Relaxed structures: amorphous Ag20Sb16Te38Se26

A learned potential made each cell by melting and quenching, and DFT then relaxed it at 0 K.

A cell of the glass, with its volume free (20 Ag, 16 Sb, 26 Se and 38 Te atoms), relaxed in r2SCAN+rVV10:
100
Lattice="14.3032 0 0 0 14.3032 0 0 0 14.3032" pbc="T T T"
Te 2.802 0.467 0.141
Te 10.018 2.22 0.118
Ag 11.927 4.753 0.068
Ag 8.615 14.1 0.065
Ag 5.273 10.565 0.525
Te 4.954 5.879 0.571
Ag 1.033 7.059 0.685
Se 7.112 3.441 1.008
Te 1.864 4.437 1.077
Te 7.33 7.272 1.262
Te 13.465 8.927 1.286
Ag 0.29 0.845 1.386
Te 1.262 11.133 1.356
Se 10.597 12.667 1.581
Te 3.798 12.675 1.714
Te 13.643 3.351 1.801
Te 8.556 11.217 2.033
Se 9.675 8.921 2.112
Se 11.282 6.341 2.373
Se 6.982 14.094 2.468
Te 10.963 1.812 2.714
Te 6.008 9.44 3.071
Sb 9.676 4.514 3.349
Sb 7.165 2.206 3.37
Sb 3.47 8.067 3.36
Se 4.513 2.068 3.453
Sb 3.184 4.361 3.625
Te 14.24 13.705 3.806
Te 7.067 6.127 4.25
Te 12.358 11.726 4.306
Te 1.753 10.025 4.428
Ag 3.105 12.496 4.464
Se 0.176 6.279 4.58
Ag 8.544 8.409 4.649
Sb 7.871 12.658 4.611
Sb 11.933 6.999 4.924
Se 1.549 2.832 4.978
Se 5.635 11.422 5.03
Te 13.008 1.299 5.682
Se 10.855 4.736 5.66
Se 4.123 7.266 5.74
Te 9.901 10.288 6.063
Se 10.743 0.408 6.353
Te 7.024 0.701 6.456
Sb 4.781 2.551 6.535
Sb 0.057 4.464 6.462
Te 7.01 4.64 6.694
Se 13.504 11.511 6.699
Te 3.073 14.143 6.715
Sb 1.822 7.91 6.758
Ag 1.932 11.52 7.15
Ag 0.416 14.209 7.417
Ag 13.044 9.2 7.531
Se 6.78 8.703 7.609
Sb 9.379 8.072 7.756
Ag 4.734 12.267 7.842
Se 12.596 6.793 7.98
Te 2.196 5.301 8.117
Ag 8.48 2.342 8.268
Sb 10.919 13.11 8.514
Te 3.159 9.503 8.784
Ag 6.586 6.356 8.855
Te 6.85 10.952 8.985
Ag 6.727 14.147 9.148
Te 5.278 2.381 9.398
Se 13.103 14.099 9.531
Sb 2.69 1.354 9.661
Se 8.541 4.566 9.72
Se 13.99 3.057 9.762
Ag 0.357 6.563 9.786
Se 9.337 0.332 9.911
Te 11.45 3.61 9.908
Te 14.156 11.63 9.966
Ag 11.863 10.269 10.072
Se 9.794 8.856 10.222
Se 1.201 9.105 10.404
Se 3.319 13.224 10.546
Sb 11.631 6.411 10.715
Te 4.411 5.918 10.793
Sb 5.48 10.024 11.377
Te 6.661 7.411 11.484
Te 5.805 13.305 11.623
Ag 2.254 7.186 12.013
Se 2.66 2.594 12.068
Te 8.686 12.462 12.109
Te 8.216 4.234 12.228
Sb 0.052 2.932 12.312
Sb 1.164 13.367 12.307
Ag 5.207 3.775 12.378
Te 11.705 0.869 12.475
Te 14.083 5.824 12.49
Se 9.992 6.036 13.012
Te 12.365 9.166 13.029
Se 1.712 10.973 13.143
Se 7.455 10.319 13.193
Ag 10.965 11.417 13.536
Ag 9.647 8.689 13.56
Te 6.185 1.521 13.692
Te 13.058 13.444 14.136
Te 3.592 8.25 14.198

A cell of the glass, with its volume free (20 Ag, 16 Sb, 26 Se and 38 Te atoms), relaxed in r2SCAN+rVV10:
100
Lattice="14.3401 0 0 0 14.3401 0 0 0 14.3401" pbc="T T T"
Se 9.387 14.147 0.092
Te 2.557 12.904 0.171
Sb 6.67 3.598 0.342
Te 4.575 6.741 0.336
Ag 8.741 7.631 0.395
Ag 3.379 9.612 0.379
Se 5.779 1.106 0.684
Ag 1.914 7.256 0.799
Se 9.199 3.437 1.042
Te 1.682 2.908 1.125
Sb 14.047 8.919 1.086
Ag 0.025 13.188 1.194
Te 11.545 7.761 1.623
Te 11.807 12.158 1.787
Sb 4.556 12.486 2.242
Te 11.723 1.426 2.529
Te 12.336 4.21 2.691
Se 6.299 4.291 2.848
Se 8.286 7.405 2.977
Se 3.338 10.227 2.951
Te 7.555 0.26 3.114
Sb 5.645 8.711 3.053
Sb 9.254 9.869 3.05
Te 0.065 0.915 3.219
Te 1.428 5.972 3.289
Ag 9.702 5.175 3.375
Ag 4.06 5.419 3.38
Te 13.539 10.611 3.383
Ag 1.28 12.296 3.604
Se 3.238 13.876 4.011
Se 6.917 10.668 4.143
Ag 10.732 12.956 4.094
Te 5.501 1.893 4.236
Ag 0.11 3.669 4.406
Te 1.109 8.11 5.036
Ag 10.589 1.248 5.231
Se 5.246 7.134 5.154
Se 8.635 13.779 5.274
Se 8.973 3.507 5.38
Se 10.45 9.975 5.403
Se 2.389 3.294 5.544
Te 11.448 6.394 5.541
Te 12.727 13.326 6.229
Se 12.558 2.787 6.337
Te 1.562 11.746 6.438
Te 5.397 0.095 6.492
Sb 6.6 3.866 6.604
Sb 9.071 8.124 6.619
Sb 3.412 7.916 6.82
Ag 13.256 7.999 6.975
Te 4.091 10.703 7.053
Sb 10.676 4.302 7.294
Te 1.648 1.731 7.402
Te 7.476 10.344 7.735
Ag 3.057 13.722 7.944
Se 4.042 4.767 8.045
Te 0.477 5.586 8.036
Se 0.051 10.167 7.994
Se 6.673 1.71 8.064
Sb 11.996 11.414 8.209
Sb 12.828 0.955 8.413
Se 10.952 7.792 8.499
Se 7.702 5.3 8.618
Te 9.246 13.356 8.608
Se 10.284 1.329 9.059
Sb 2.225 3.592 9.566
Se 12.863 4.856 9.555
Se 1.096 13.121 9.828
Te 1.466 7.553 9.971
Se 5.004 8.064 9.951
Sb 5.592 5.403 10.108
Se 7.043 9.369 10.075
Te 4.705 13.47 10.119
Se 12.987 12.93 10.177
Te 11.371 9.114 10.813
Ag 13.154 7.074 11.08
Te 8.747 12.117 11.123
Te 4.056 1.653 11.172
Te 13.612 2.679 11.178
Ag 1.478 0.629 11.659
Te 10.153 5.112 11.707
Ag 2.879 12.135 11.677
Ag 2.205 5.676 11.812
Se 7.785 2.201 11.892
Ag 8.966 8.779 12.075
Te 1.806 9.683 12.324
Te 11.023 13.329 12.44
Ag 4.791 8.35 12.514
Te 7.721 6.214 12.595
Sb 7.162 14.227 12.996
Sb 10.107 2.536 13.077
Te 13.613 10.556 13.147
Te 13.618 0.438 13.327
Ag 11.309 7.1 13.284
Te 5.455 11.015 13.367
Te 14.259 6.147 13.478
Te 3.589 4.186 13.627
Ag 3.204 1.162 13.874
Sb 13.445 3.483 14.141
Te 8.073 10.453 14.134

A cell of the glass, with its volume free (20 Ag, 16 Sb, 26 Se and 38 Te atoms), relaxed in r2SCAN+rVV10:
100
Lattice="14.3191 0 0 0 14.3191 0 0 0 14.3191" pbc="T T T"
Te 0.892 12.756 0.085
Se 8.205 8.431 0.176
Se 2.537 7.064 0.26
Se 9.617 1.938 0.548
Sb 7.369 5.942 0.472
Se 13.131 9.602 0.746
Se 4.957 12.001 0.769
Te 8.981 12.118 0.989
Ag 11.458 3.839 1.119
Sb 11.325 7.58 1.078
Sb 4.881 9.319 1.207
Te 2.244 3.409 1.494
Te 14.149 1.882 1.89
Se 13.265 6.045 1.944
Ag 5.131 3.812 2.09
Se 5.404 6.398 2.127
Se 12.436 13.899 2.143
Sb 0.96 7.776 2.228
Ag 1.748 11.323 2.28
Te 9.346 5.327 2.41
Te 7.437 9.523 2.493
Ag 6.681 13.01 2.498
Sb 12.137 10.816 2.859
Te 5.808 1.317 3.124
Se 3.452 9.593 3.342
Ag 7.62 3.378 3.5
Te 2.118 5.426 3.573
Se 10.747 8.624 3.555
Se 2.472 13.755 3.607
Ag 12.586 3.121 3.711
Sb 10.122 13.335 3.911
Te 10.002 1.882 4.033
Ag 6.99 7.284 4.079
Se 14.27 10.596 4.413
Sb 3.177 1.743 4.492
Sb 14.316 13.472 4.729
Se 7.553 13.046 5.044
Sb 12.681 7.336 5.121
Ag 0.023 4.803 5.224
Se 11.57 4.986 5.311
Ag 5.243 9.589 5.268
Te 6.287 5.047 5.533
Te 0.198 2.031 5.651
Ag 6.756 1.361 5.909
Te 7.842 10.586 5.944
Se 11.503 13.082 6.064
Sb 3.516 6.066 6.283
Te 8.681 7.234 6.349
Se 4.672 12.524 6.298
Ag 10.843 10.653 6.371
Te 9.39 1.805 6.783
Ag 8.992 4.527 6.755
Ag 13.672 10.475 7.049
Te 4.284 0.73 7.068
Se 11.187 8.237 7.137
Te 2.549 11.264 7.187
Se 0.972 13.221 7.21
Te 0.657 6.445 7.417
Ag 11.528 3.525 7.763
Ag 6.358 3.618 7.827
Te 4.571 8.344 7.839
Te 3.484 3.788 7.952
Te 13.801 2.031 8.461
Sb 6.489 11.054 8.511
Sb 6.86 7.065 9.037
Se 12.61 12.238 9.033
Se 7.878 13.161 9.109
Te 0.579 9.133 9.213
Ag 0.987 4.269 9.273
Te 12.682 5.631 9.32
Se 10.088 4.997 9.587
Te 10.72 10.602 9.641
Te 7.355 2.51 10.044
Ag 12.325 8.33 9.994
Se 7.843 9.285 9.976
Sb 5.848 0.13 10.251
Se 10.505 1.255 10.584
Ag 3.365 8.565 10.759
Te 0.183 11.528 10.776
Te 12.96 0.574 11.016
Te 4.206 11.325 11.134
Sb 4.568 4.165 11.228
Te 2.586 1.413 11.354
Te 5.473 6.864 11.69
Ag 9.288 13.565 11.658
Te 1.771 4.4 11.916
Sb 9.828 3.583 11.972
Te 9.203 6.718 12.123
Te 1.286 7.332 12.339
Te 10.227 11.098 12.348
Se 11.697 7.261 12.41
Se 6.862 14.131 12.693
Te 12.509 4.351 12.804
Te 2.189 10.708 13.035
Sb 6.553 11.564 13.038
Ag 12.86 11.623 13.096
Se 13.4 1.9 13.208
Te 5.55 3.045 13.706
Te 3.481 1.129 13.955
Te 10.771 14.086 14.3

A cell of the glass, with its volume free (20 Ag, 16 Sb, 26 Se and 38 Te atoms), relaxed in r2SCAN+rVV10:
100
Lattice="14.3433 0 0 0 14.3433 0 0 0 14.3433" pbc="T T T"
Se 4.845 13.851 0.026
Se 11.99 1.163 0.407
Se 4.993 4.31 0.433
Se 10.684 5.651 0.409
Ag 2.385 0.521 0.553
Te 2.172 10.509 0.843
Te 10.017 10.759 0.965
Sb 1.749 7.294 1.065
Sb 6.506 1.206 1.177
Te 13.317 7.644 1.403
Se 8.437 13.919 1.522
Se 0.451 13.295 1.648
Se 1.357 4.781 1.876
Ag 4.242 11.969 1.855
Sb 13.643 1.093 2.419
Te 7.431 9.957 2.363
Se 7.899 6.493 2.561
Se 2.848 1.806 2.749
Sb 8.319 3.935 2.655
Ag 10.1 1.148 2.801
Sb 3.746 4.38 2.773
Te 11.078 3.834 3.163
Te 4.186 7.432 3.34
Se 11.384 10.174 3.373
Se 6.244 11.985 3.57
Te 5.153 0.962 3.808
Te 1.657 9.831 3.758
Sb 14.034 11.92 3.978
Ag 9.281 8.692 4.219
Ag 4.159 10.681 4.429
Te 12.062 0.019 4.589
Se 14.052 6.968 4.806
Sb 14.118 4.384 4.866
Te 8.073 1.163 4.987
Te 6.348 6.824 4.993
Ag 6.768 9.783 5.209
Ag 4.847 3.43 5.292
Sb 10.701 11.802 5.316
Te 2.062 12.994 5.274
Se 7.512 3.676 5.39
Se 10.216 6.59 5.805
Sb 2.225 7.374 5.947
Te 2.382 4.476 6.176
Sb 10.416 3.979 6.364
Se 12.894 10.82 6.37
Te 1.157 0.999 6.457
Ag 12.446 8.151 6.552
Te 8.765 9.896 7.052
Se 12.978 3.929 7.21
Ag 3.769 1.614 7.314
Te 4.904 10.114 7.37
Te 5.09 13.537 7.379
Te 4.913 7.192 7.574
Te 7.855 14.117 7.628
Te 2.05 10.934 7.656
Te 8.727 7.2 8.013
Se 11.14 13.692 8.02
Te 5.44 3.674 8.25
Ag 13.663 12.421 8.386
Ag 13.012 6.184 8.58
Te 1.401 6.541 8.682
Te 9.509 4.211 9.127
Te 0.923 0.172 9.233
Ag 10.438 1.616 9.211
Ag 7.58 2.122 9.168
Te 11.439 8.329 9.258
Ag 7.229 10.415 9.552
Te 1.719 9.043 9.851
Te 3.315 3.165 9.973
Se 7.75 12.838 10.04
Sb 10.351 12.316 10.088
Ag 4.765 13.61 10.059
Te 13.481 10.133 10.248
Ag 13.084 1.262 10.465
Se 7.696 8.14 10.58
Ag 11.217 5.85 10.782
Sb 5.203 7.677 11.069
Te 4.735 11.124 11.261
Se 10.766 0.045 11.577
Se 12.119 3.441 11.639
Se 5.932 5.197 11.657
Te 4.559 1.21 11.911
Te 7.317 1.721 11.974
Te 14.2 5.51 11.969
Te 2.103 11.227 12.412
Te 1.329 14.19 12.361
Ag 3.504 4.5 12.555
Se 2.067 6.861 12.825
Se 8.491 11.069 12.948
Ag 13.003 13.798 12.941
Se 10.467 7.263 12.958
Sb 12.924 8.295 13.042
Te 1.314 2.676 13.178
Ag 8.666 13.842 13.218
Te 12.248 11.066 13.521
Te 8.966 3.786 13.739
Se 5.199 8.28 13.654
Sb 6.094 10.844 13.883
Sb 6.975 5.959 14.022
Sb 13.02 3.627 14.086

A cell of the glass, with its volume free (20 Ag, 16 Sb, 26 Se and 38 Te atoms), relaxed in r2SCAN+rVV10:
100
Lattice="14.2958 0 0 0 14.2958 0 0 0 14.2958" pbc="T T T"
Se 1.976 3.897 0.033
Se 4.224 0.783 0.051
Sb 13.953 1.17 0.293
Sb 10.177 1.977 0.297
Te 11.469 5.207 0.437
Ag 13.573 6.998 0.846
Se 3.069 11.288 0.952
Se 11.568 9.301 1.085
Te 11.425 12.029 1.1
Te 5.15 9.785 1.213
Te 1.899 6.058 1.483
Sb 5.327 6.167 1.572
Se 7.961 6.031 1.779
Se 11.86 0.65 1.945
Se 4.625 3.665 1.915
Te 7.54 13.987 2.174
Ag 3.665 13.576 2.368
Te 1.643 1.205 2.572
Sb 9.096 11.417 2.72
Se 10.091 8.794 2.908
Ag 13.472 8.964 2.979
Te 6.745 2.955 3.167
Se 1.75 8.648 3.478
Se 14.228 11.835 3.635
Te 12.011 6.474 3.739
Te 13.254 3.959 3.938
Sb 2.484 11.174 3.907
Ag 9.421 0.639 4.082
Te 1.606 4.857 4.105
Te 5.857 10.28 4.107
Se 5.184 6.676 4.195
Sb 7.672 5.491 4.309
Te 5.632 13.178 4.325
Sb 14.26 0.018 4.519
Te 9.944 3.291 4.525
Ag 2.801 2.196 5.045
Te 10.488 12.581 4.986
Te 5.583 1.984 5.518
Se 12.5 9.574 5.583
Ag 4.264 4.675 5.709
Sb 2.401 7.566 5.896
Se 9.232 7.798 5.944
Ag 9.063 10.387 5.879
Se 1.981 14.046 6.104
Ag 11.141 1.112 6.291
Sb 11.961 7.248 6.646
Te 2.442 10.322 6.827
Sb 13.976 11.291 6.843
Se 12.839 2.974 7.211
Te 8.909 3.209 7.286
Te 6.304 10.155 7.259
Se 0.42 6.675 7.356
Ag 0.656 1.47 7.533
Sb 5.408 12.823 7.492
Se 7.758 13.845 7.549
Te 2.382 3.841 7.656
Te 6.216 5.543 7.7
Sb 9.203 11.825 8.387
Sb 8.563 7.398 8.458
Te 11.453 13.558 8.461
Se 10.013 5.139 8.608
Te 3.98 1.796 8.67
Te 4.252 7.078 9
Te 11.123 8.758 9.28
Se 13.887 10.362 9.31
Ag 1.117 8.062 9.451
Ag 4.526 9.794 9.539
Te 12.285 2.702 9.706
Te 1.701 12.083 9.846
Se 7.93 1.864 9.869
Ag 2.301 5.313 10.069
Te 0.088 0.229 10.153
Te 4.829 12.53 10.385
Ag 10.004 0.457 10.641
Sb 7.425 4.256 10.69
Ag 12.671 6.951 10.673
Ag 12.318 12.127 10.723
Te 4.61 3.293 10.941
Te 14.011 4.553 10.86
Se 8.665 12.079 10.968
Te 6.759 7.811 11.527
Ag 6.423 10.558 11.472
Te 2.568 9.08 11.645
Ag 10.403 10.166 11.691
Se 1.658 1.37 11.887
Te 10.424 5.909 12.261
Sb 6.117 1.145 12.451
Se 11.689 1.192 12.631
Te 2.614 6.334 12.683
Te 14.131 8.387 12.657
Se 12.832 10.58 12.837
Ag 5.351 5.819 12.93
Ag 10.529 12.862 12.858
Sb 2.655 13.438 12.945
Te 8.97 8.25 13.211
Te 7.106 3.637 13.514
Ag 13.753 4.22 13.663
Se 8.48 0.055 13.913
Te 7.276 10.901 14.178
Se 0.438 12.99 14.287

A cell of the glass, with its volume free (20 Ag, 16 Sb, 26 Se and 38 Te atoms), relaxed in r2SCAN+rVV10:
100
Lattice="14.2367 0 0 0 14.2367 0 0 0 14.2367" pbc="T T T"
Ag 4.845 5.847 0.037
Sb 6.154 14.182 0.036
Se 1.694 8.154 0.099
Sb 13.992 12.67 0.215
Se 11.811 14.124 0.507
Te 14.019 6.457 0.684
Se 5.668 8.275 0.801
Sb 10.13 8.414 0.778
Se 6.137 11.7 0.95
Se 3.97 1.051 1.218
Te 0.747 3.539 1.151
Te 11.519 4.488 1.934
Se 7.939 0.27 1.998
Se 8.283 2.615 2.011
Te 1.021 0.717 2.106
Te 10.179 11.173 2.084
Te 3.731 5.026 2.473
Se 0.198 11.293 2.494
Se 8.645 7.303 2.588
Ag 4.631 11.449 3.17
Te 12.548 0.736 3.291
Te 4.264 2.39 3.361
Te 13.252 7.961 3.394
Ag 6.447 8.763 3.351
Te 3.528 8.965 3.658
Ag 1.886 12.647 3.806
Ag 10.142 2.712 3.867
Te 8.118 11.172 3.95
Se 13.883 3.899 3.952
Sb 10.674 6.546 4.094
Ag 6.961 3.205 4.241
Sb 12.448 11.809 4.24
Ag 6.801 13.593 4.212
Te 5.763 5.725 4.355
Se 4.122 13.604 4.563
Sb 1.092 5.835 4.932
Se 12.96 9.502 5.515
Te 10.323 0.436 5.563
Te 0.27 1.091 5.562
Ag 5.269 9.874 5.653
Ag 12.001 4.177 5.77
Te 9.303 4.536 5.982
Te 7.163 1.229 6.244
Te 7.262 7.817 6.2
Te 9.937 8.631 6.282
Te 2.396 9.414 6.305
Te 9.943 11.701 6.266
Se 0.086 12.872 6.263
Se 2.398 3.886 6.373
Ag 4.515 5.509 6.804
Se 13.747 6.194 6.996
Sb 3.824 12.9 7.09
Te 6.292 11.613 7.497
Te 12.867 2.223 7.602
Ag 9.319 2.133 7.788
Te 4.825 1.219 7.877
Ag 13.804 8.726 8.089
Te 3.511 7.658 8.276
Sb 0.755 4.053 8.435
Se 6.52 4.578 8.501
Sb 10.458 5.966 8.487
Ag 6.045 8.943 8.604
Te 11.671 10.878 8.665
Ag 0.617 13.13 8.901
Te 1.374 10.52 9.26
Se 9.93 13.99 9.4
Te 1.949 1.257 9.547
Se 10.609 3.618 9.515
Sb 4.287 4.252 9.73
Te 7.844 6.706 9.799
Sb 9.178 10.92 10.06
Sb 7.666 1.092 10.227
Te 12.916 6.909 10.285
Ag 1.624 6.936 10.356
Sb 4.336 12.538 10.548
Se 9.626 8.505 11.12
Se 13.461 12.924 11.216
Se 6.811 13.056 11.201
Ag 0.023 4.765 11.311
Te 5.161 9.928 11.286
Te 13.441 10.214 11.435
Se 13.03 2.298 11.475
Te 4.3 6.42 11.498
Te 5.03 2.239 11.638
Sb 10.964 13.949 11.859
Se 1.578 9.013 12.138
Sb 1.051 1.177 12.236
Ag 10.814 3.692 12.188
Ag 7.134 6.022 12.458
Se 9.777 11.72 12.463
Te 8.919 1.643 12.759
Ag 12.186 6.226 12.813
Te 2.09 3.796 12.879
Se 3.282 12.972 12.889
Te 7.784 8.649 13.292
Te 6.464 3.586 13.587
Sb 4.138 10.522 13.934
Se 12.813 10.322 13.959
Te 9.856 5.41 14.07
Ag 12.627 2.429 14.169
